Relaxed crystal structures

Mn2V2O7 (P-1), relaxed in r2SCAN+U:
{"group": "P-1", "cell": {"a": 6.876, "b": 7.95, "c": 10.893, "alpha": 86.99, "beta": 71.82, "gamma": 83.56}, "sites": [["Mn", "2i", 0.0826, 0.1377, 0.0796], ["Mn", "2i", 0.1032, 0.1142, 0.5839], ["Mn", "2i", 0.4037, 0.4064, 0.4052], ["Mn", "2i", 0.4153, 0.4075, 0.9013], ["V", "2i", 0.0552, 0.5997, 0.149], ["V", "2i", 0.0744, 0.7134, 0.6379], ["V", "2i", 0.4318, 0.8326, 0.3686], ["V", "2i", 0.4342, 0.8479, 0.8709], ["O", "2i", 0.0053, 0.3913, 0.2052], ["O", "2i", 0.0274, 0.72, 0.2732], ["O", "2i", 0.0592, 0.9039, 0.7141], ["O", "2i", 0.1198, 0.33, 0.9304], ["O", "2i", 0.1217, 0.3062, 0.4228], ["O", "2i", 0.181, 0.8902, 0.465], ["O", "2i", 0.1883, 0.9136, 0.963], ["O", "2i", 0.3008, 0.591, 0.5617], ["O", "2i", 0.3077, 0.5816, 0.0536], ["O", "2i", 0.3961, 0.1812, 0.0433], ["O", "2i", 0.4025, 0.1815, 0.5429], ["O", "2i", 0.4464, 0.6706, 0.7883], ["O", "2i", 0.4535, 0.647, 0.2935], ["O", "2i", 0.4888, 0.9893, 0.2482]]}

Pb2Mn3O8 (C2/m), relaxed in r2SCAN+U:
{"group": "C2/m", "cell": {"a": 12.693, "b": 5.81, "c": 4.994, "beta": 109.61}, "sites": [["Pb", "4i", 0.1938, 0.5, 0.6614], ["Mn", "2c", 0, 0, 0.5], ["Mn", "4g", 0, 0.2532, 0], ["O", "8j", 0.0841, 0.2271, 0.3901], ["O", "4i", 0.082, 0, 0.899], ["O", "4i", 0.0906, 0.5, 0.9604]]}

Zn2Mn3O8 (R-3m), relaxed in r2SCAN+U:
{"group": "R-3m", "cell": {"a": 5.784, "c": 14.011}, "sites": [["Zn", "6c", 0, 0, 0.3854], ["Mn", "9d", 0.5, 0, 0.5], ["O", "6c", 0, 0, 0.2404], ["O", "18h", 0.8195, 0.1805, 0.4301]]}

Na2Mn3O7 (P-1), relaxed in r2SCAN+U:
{"group": "P-1", "cell": {"a": 7.584, "b": 7.567, "c": 6.701, "alpha": 76.52, "beta": 124.12, "gamma": 120.2}, "sites": [["Na", "2i", 0.2086, 1.0225, 0.4247], ["Na", "2i", 0.7642, 0.4363, 0.4917], ["Mn", "2i", 0.7206, 0.5807, -0.0024], ["Mn", "2i", 0.4224, 0.1416, 0.0015], ["Mn", "2i", 0.8584, 0.2791, 0.0026], ["O", "2i", 0.3656, 0.2216, 0.1908], ["O", "2i", 0.8819, 0.0635, 0.1887], ["O", "2i", 0.0471, 0.7464, 0.1874], ["O", "2i", 0.6233, 0.6338, 0.1789], ["O", "2i", 0.4708, 0.9145, 0.1792], ["O", "2i", 0.1889, 0.4816, 0.1786], ["O", "2i", 0.7615, 0.3472, 0.1772]]}

Na4Mn11O24 (C2/m), relaxed in r2SCAN+U:
{"group": "C2/m", "cell": {"a": 9.884, "b": 17.128, "c": 6.787, "beta": 123.77}, "sites": [["Na", "4g", 0, 0.317, 0], ["Na", "4i", 0.3263, 0, 0.0806], ["Mn", "2c", 0, 0, 0.5], ["Mn", "4f", 0.25, 0.25, 0.5], ["Mn", "4h", 0, 0.1662, 0.5], ["Mn", "4h", 0, 0.3369, 0.5], ["Mn", "8j", 0.2443, 0.4183, 0.4984], ["O", "4i", 0.2345, 0, 0.68], ["O", "4i", 0.2508, 0, 0.3287], ["O", "8j", 0.0169, 0.0834, 0.3312], ["O", "8j", 0.0197, 0.2495, 0.3279], ["O", "8j", 0.0212, 0.4063, 0.3109], ["O", "8j", 0.2316, 0.1684, 0.6737], ["O", "8j", 0.2324, 0.3341, 0.6718]]}

Li4Mn11O24 (C2/m), relaxed in r2SCAN+U:
{"group": "C2/m", "cell": {"a": 9.868, "b": 17.115, "c": 5.886, "beta": 124.72}, "sites": [["Li", "4g", 0, 0.332, 0], ["Li", "4i", 0.3729, 0, 0.1317], ["Mn", "2c", 0, 0, 0.5], ["Mn", "4f", 0.25, 0.25, 0.5], ["Mn", "4h", 0, 0.1662, 0.5], ["Mn", "4h", 0, 0.3365, 0.5], ["Mn", "8j", 0.2465, 0.4184, 0.5045], ["O", "4i", 0.2371, 0, 0.7062], ["O", "4i", 0.2512, 0, 0.2946], ["O", "8j", 0.015, 0.0837, 0.3041], ["O", "8j", 0.0171, 0.2507, 0.2988], ["O", "8j", 0.0181, 0.4079, 0.2818], ["O", "8j", 0.2355, 0.1677, 0.7005], ["O", "8j", 0.2344, 0.334, 0.7006]]}

Li4Mn9O20 (P-1), relaxed in r2SCAN+U:
{"group": "P-1", "cell": {"a": 12.423, "b": 5.711, "c": 5.845, "alpha": 60.74, "beta": 109.19, "gamma": 96.6}, "sites": [["Li", "2i", 0.0502, 0.8343, 0.3563], ["Li", "2i", 0.2028, 0.3109, 0.4795], ["Mn", "1c", 0, 0.5, 0], ["Mn", "2i", 0.1936, 0.3005, -0.0146], ["Mn", "2i", 0.1937, 0.811, -0.0149], ["Mn", "2i", 0.3996, 0.1004, -0.0004], ["Mn", "2i", 0.3976, 0.6043, -0.0105], ["O", "2i", 0.8834, 0.8539, 0.2338], ["O", "2i", 0.8986, 0.3642, 0.221], ["O", "2i", 0.1024, 0.1935, 0.2046], ["O", "2i", 0.1024, 0.6531, 0.2044], ["O", "2i", 0.2882, 0.9782, 0.1873], ["O", "2i", 0.2891, 0.4813, 0.1821], ["O", "2i", 0.6921, 0.0624, 0.2114], ["O", "2i", 0.6923, 0.5723, 0.2111], ["O", "2i", 0.4897, 0.7737, 0.1921], ["O", "2i", 0.4894, 0.2772, 0.1955]]}

Li5Mn11O24 (C2/m), relaxed in r2SCAN+U:
{"group": "C2/m", "cell": {"a": 9.921, "b": 17.098, "c": 5.858, "beta": 123.62}, "sites": [["Li", "2a", 0, 0, 0], ["Li", "4g", 0, 0.3299, 0], ["Li", "4i", 0.3805, 0, 0.1324], ["Mn", "2c", 0, 0, 0.5], ["Mn", "4f", 0.25, 0.25, 0.5], ["Mn", "4h", 0, 0.1652, 0.5], ["Mn", "4h", 0, 0.3351, 0.5], ["Mn", "8j", 0.2398, 0.4185, 0.4923], ["O", "4i", 0.2612, 0, 0.7246], ["O", "4i", 0.248, 0, 0.2877], ["O", "8j", 0.0231, 0.0837, 0.3052], ["O", "8j", 0.0204, 0.2492, 0.3011], ["O", "8j", 0.0169, 0.4065, 0.281], ["O", "8j", 0.2336, 0.1675, 0.7018], ["O", "8j", 0.2301, 0.3335, 0.6959]]}

Li4Mn7O16 (R-3m), relaxed in r2SCAN+U:
{"group": "R-3m", "cell": {"a": 5.741, "c": 29.105}, "sites": [["Li", "6c", 0, 0, 0.0559], ["Li", "6c", 0, 0, 0.2552], ["Mn", "9e", 0.5, 0, 0], ["Mn", "3b", 0, 0, 0.5], ["Mn", "9d", 0.5, 0, 0.5], ["O", "6c", 0, 0, 0.3672], ["O", "18h", 0.8192, 0.1808, 0.0351], ["O", "6c", 0, 0, 0.1325], ["O", "18h", 0.5079, 0.4921, 0.1332]]}

Na4Mn11O24 (C2/m), relaxed in r2SCAN+U:
{"group": "C2/m", "cell": {"a": 11.801, "b": 5.731, "c": 14.24, "beta": 95.44}, "sites": [["Na", "4i", 0.1429, 0, 0.808], ["Na", "4i", 0.3299, 0, 0.0549], ["Mn", "2a", 0, 0, 0], ["Mn", "4f", 0.25, 0.25, 0.5], ["Mn", "4i", 0.1742, 0, 0.3312], ["Mn", "4i", 0.33, 0, 0.6676], ["Mn", "8j", 0.092, 0.2552, 0.1606], ["O", "4i", 0.0482, 0, 0.2408], ["O", "4i", 0.1408, 0, 0.0836], ["O", "4i", 0.2014, 0, 0.5751], ["O", "4i", 0.3005, 0, 0.4264], ["O", "4i", 0.3418, 0, 0.8992], ["O", "4i", 0.4565, 0, 0.761], ["O", "8j", 0.0404, 0.2282, 0.9135], ["O", "8j", 0.123, 0.2484, 0.4064], ["O", "8j", 0.225, 0.2523, 0.2585]]}

Na4Mn11O24 (P1), relaxed in r2SCAN+U:
{"group": "P1", "cell": {"a": 6.903, "b": 11.749, "c": 5.724, "alpha": 82.84, "beta": 78.12, "gamma": 72.73}, "sites": [["Na", "1a", 0.368, 0.059, 0.893], ["Na", "1a", 0.6887, 0.2541, 0.0153], ["Na", "1a", 0.5191, 1.0112, 0.3487], ["Na", "1a", 0.4056, 0.7803, 0.7049], ["Mn", "1a", 0.0574, 0.1299, 0.4607], ["Mn", "1a", 0.9853, 0.9387, 0.2723], ["Mn", "1a", 0.9706, 0.9407, 0.7833], ["Mn", "1a", 0.1151, 0.327, 0.1459], ["Mn", "1a", 0.1181, 0.3262, 0.6532], ["Mn", "1a", 0.9329, 0.7279, 0.0927], ["Mn", "1a", 0.9359, 0.7285, 0.5927], ["Mn", "1a", 0.711, 0.531, 0.9491], ["Mn", "1a", 0.716, 0.5265, 0.4487], ["Mn", "1a", 0.3426, 0.5302, 0.2916], ["Mn", "1a", 0.3451, 0.5249, 0.7915], ["O", "1a", 0.1869, 0.0113, 0.2301], ["O", "1a", 0.1859, 0.0052, 0.6853], ["O", "1a", 0.8225, 1.0261, 0.0491], ["O", "1a", 0.8473, 1.0404, 0.5306], ["O", "1a", 0.2598, 0.2211, 0.3885], ["O", "1a", 0.2773, 0.2508, 0.8816], ["O", "1a", 0.7923, 0.8278, 0.355], ["O", "1a", 0.7893, 0.8264, 0.8516], ["O", "1a", 0.9446, 0.2331, 0.2281], ["O", "1a", 0.9511, 0.2301, 0.7037], ["O", "1a", 0.1035, 0.8339, 0.019], ["O", "1a", 0.1003, 0.8325, 0.5288], ["O", "1a", 0.2976, 0.4353, 0.0812], ["O", "1a", 0.2927, 0.4378, 0.5732], ["O", "1a", 0.7615, 0.6239, 0.164], ["O", "1a", 0.756, 0.6263, 0.6619], ["O", "1a", 0.9745, 0.4229, 0.4115], ["O", "1a", 0.9691, 0.4205, 0.9116], ["O", "1a", 0.0816, 0.6408, 0.327], ["O", "1a", 0.0824, 0.6393, 0.8299], ["O", "1a", 0.6279, 0.4458, 0.2386], ["O", "1a", 0.6296, 0.4437, 0.7446], ["O", "1a", 0.427, 0.6149, 0.9944], ["O", "1a", 0.4286, 0.613, 0.5025]]}
